Relaxed structures: Fm-3m RbF(100) on Fm-3m YN(100)

4 cells of RbF(100) on 5 of YN(100), with [01-1] along [01-3]; the film is strained by −2.2% and −2.2% in the plane and +1.2% along its normal. The learned potential PET-MAD placed the film on the substrate, for up to three pairs of terminations. DFT then relaxed up to 6 Å on each side of the interface, with the rest of the substrate held and the rest of the film rigid, and the same atoms of each slab alone.

The interface (28 F, 50 N, 28 Rb and 50 Y atoms), relaxed in r2SCAN+rVV10:
156
Lattice="3.4554 6.9108 0 -6.9108 3.4554 0 0 0 56" pbc="T T F"
Y -1.728 1.726 6.88
N -3.46 3.452 6.918
N -0.005 3.452 6.918
Y -5.183 5.181 6.88
Y -1.728 5.181 6.88
Y 1.728 5.181 6.88
N -3.46 6.907 6.918
N -0.005 6.907 6.918
N 3.451 6.907 6.918
Y -1.728 8.636 6.88
N -1.733 1.727 9.245
N -5.188 5.182 9.245
N -1.733 5.182 9.245
N 1.723 5.182 9.245
N -1.733 8.638 9.245
Y -6.907 3.456 9.262
Y -3.452 3.456 9.262
Y 0.003 3.456 9.262
Y -3.452 6.911 9.262
Y 0.003 6.911 9.262
N 0 0 11.715
Y -1.728 1.728 11.715
N -3.455 3.455 11.715
N 0 3.455 11.715
Y -5.183 5.183 11.715
Y -1.728 5.183 11.715
Y 1.728 5.183 11.715
N -3.455 6.911 11.715
N 0 6.911 11.715
Y -1.728 8.639 11.715
Y 0 0 14.158
N -1.728 1.728 14.158
Y -3.455 3.455 14.158
Y 0 3.455 14.158
N -5.183 5.183 14.158
N -1.728 5.183 14.158
N 1.728 5.183 14.158
Y -3.455 6.911 14.158
Y 0 6.911 14.158
N -1.728 8.639 14.158
N 0 0 16.602
Y -1.728 1.728 16.602
N -3.455 3.455 16.602
N 0 3.455 16.602
Y -5.183 5.183 16.602
Y -1.728 5.183 16.602
Y 1.728 5.183 16.602
N -3.455 6.911 16.602
N 0 6.911 16.602
Y -1.728 8.639 16.602
Y 0 0 19.045
N -1.728 1.728 19.045
Y -3.455 3.455 19.045
Y 0 3.455 19.045
N -5.183 5.183 19.045
N -1.728 5.183 19.045
N 1.728 5.183 19.045
Y -3.455 6.911 19.045
Y 0 6.911 19.045
N -1.728 8.639 19.045
N 0 0 21.488
Y -1.728 1.728 21.488
N -3.455 3.455 21.488
N 0 3.455 21.488
Y -5.183 5.183 21.488
Y -1.728 5.183 21.488
Y 1.728 5.183 21.488
N -3.455 6.911 21.488
N 0 6.911 21.488
Y -1.728 8.639 21.488
Y 0 0 23.932
N -1.728 1.728 23.932
Y -3.455 3.455 23.932
Y 0 3.455 23.932
N -5.183 5.183 23.932
N -1.728 5.183 23.932
N 1.728 5.183 23.932
Y -3.455 6.911 23.932
Y 0 6.911 23.932
N -1.728 8.639 23.932
Y -1.731 1.766 26.395
N -0.005 3.448 26.38
N -3.45 3.463 26.381
Y -1.722 5.144 26.395
Y -5.182 5.183 26.382
Y 1.703 5.16 26.368
N -3.452 6.915 26.392
N 0 6.911 26.399
N 3.452 6.908 26.392
Y -1.701 8.661 26.368
N -5.183 5.183 28.721
N 1.738 5.159 28.736
Y -3.428 6.927 28.678
Y 0 6.91 28.706
Y 3.429 6.894 28.68
N -1.739 8.665 28.737
N -1.75 1.701 28.761
N -1.704 5.213 28.759
Y 0.022 3.396 28.92
Y -3.474 3.515 28.919
F 0.009 2.906 31.323
F -3.442 4.017 31.325
Rb -2.453 1.633 31.979
Rb -5.99 3.412 31.977
Rb -0.969 5.293 31.98
Rb -4.345 6.972 31.979
F 1.763 6.028 32.356
F -1.729 7.809 32.357
F -2.522 1.77 34.947
Rb 0.03 2.62 34.942
F -5.997 3.528 34.891
Rb -3.418 4.308 34.934
F -0.866 5.159 34.944
F -4.303 6.857 34.891
Rb 1.757 6.047 34.986
Rb -1.689 7.794 34.986
Rb -2.548 1.737 37.775
F 0.044 2.601 37.775
Rb -6.003 3.464 37.775
F -3.412 4.328 37.775
Rb -0.82 5.192 37.775
F 1.771 6.056 37.775
Rb -4.275 6.92 37.775
F -1.684 7.784 37.775
F -2.548 1.737 40.601
Rb 0.044 2.601 40.601
F -6.003 3.464 40.601
Rb -3.412 4.328 40.601
F -0.82 5.192 40.601
Rb 1.771 6.056 40.601
F -4.275 6.92 40.601
Rb -1.684 7.784 40.601
Rb -2.548 1.737 43.428
F 0.044 2.601 43.428
Rb -6.003 3.464 43.428
F -3.412 4.328 43.428
Rb -0.82 5.192 43.428
F 1.771 6.056 43.428
Rb -4.275 6.92 43.428
F -1.684 7.784 43.428
Rb 0.051 2.608 46.25
Rb -3.404 4.336 46.25
Rb 1.779 6.063 46.25
Rb -1.676 7.791 46.25
F -2.544 1.743 46.283
F -5.999 3.471 46.283
F -0.816 5.199 46.283
F -4.271 6.926 46.283
F 0.041 2.6 49.027
F -3.414 4.328 49.027
F 1.769 6.055 49.027
F -1.686 7.783 49.027
Rb -2.549 1.737 49.09
Rb -6.005 3.465 49.09
Rb -0.822 5.192 49.09
Rb -4.277 6.92 49.09

The strained slab of Fm-3m RbF(100) alone (28 F and 28 Rb atoms), relaxed in r2SCAN+rVV10:
56
Lattice="3.4554 6.9108 0 -6.9108 3.4554 0 0 0 30.24" pbc="T T F"
Rb -2.535 1.74 6.631
Rb -5.991 3.467 6.631
Rb -0.807 5.195 6.631
Rb -4.263 6.923 6.631
F 0.056 2.603 6.693
F -3.4 4.331 6.693
F 1.783 6.059 6.693
F -1.672 7.786 6.693
F -2.535 1.74 9.443
F -5.991 3.468 9.443
F -0.808 5.196 9.443
F -4.263 6.923 9.443
Rb 0.057 2.604 9.473
Rb -3.398 4.331 9.473
Rb 1.785 6.059 9.473
Rb -1.671 7.787 9.473
Rb -2.534 1.739 12.294
F 0.058 2.603 12.294
Rb -5.989 3.467 12.294
F -3.397 4.331 12.294
Rb -0.806 5.195 12.294
F 1.786 6.059 12.294
Rb -4.261 6.922 12.294
F -1.67 7.786 12.294
F -2.534 1.739 15.121
Rb 0.058 2.603 15.121
F -5.989 3.467 15.121
Rb -3.397 4.331 15.121
F -0.806 5.195 15.121
Rb 1.786 6.059 15.121
F -4.261 6.922 15.121
Rb -1.67 7.786 15.121
Rb -2.534 1.739 17.947
F 0.058 2.603 17.947
Rb -5.989 3.467 17.947
F -3.397 4.331 17.947
Rb -0.806 5.195 17.947
F 1.786 6.059 17.947
Rb -4.261 6.922 17.947
F -1.67 7.786 17.947
F -2.53 1.746 20.803
Rb 0.066 2.61 20.769
F -5.985 3.473 20.803
Rb -3.39 4.338 20.769
F -0.802 5.201 20.803
Rb 1.793 6.066 20.769
F -4.257 6.929 20.803
Rb -1.662 7.793 20.769
F 0.056 2.602 23.547
F -3.4 4.33 23.547
F 1.783 6.058 23.547
F -1.672 7.785 23.547
Rb -2.535 1.739 23.609
Rb -5.99 3.467 23.609
Rb -0.807 5.195 23.609
Rb -4.263 6.922 23.609
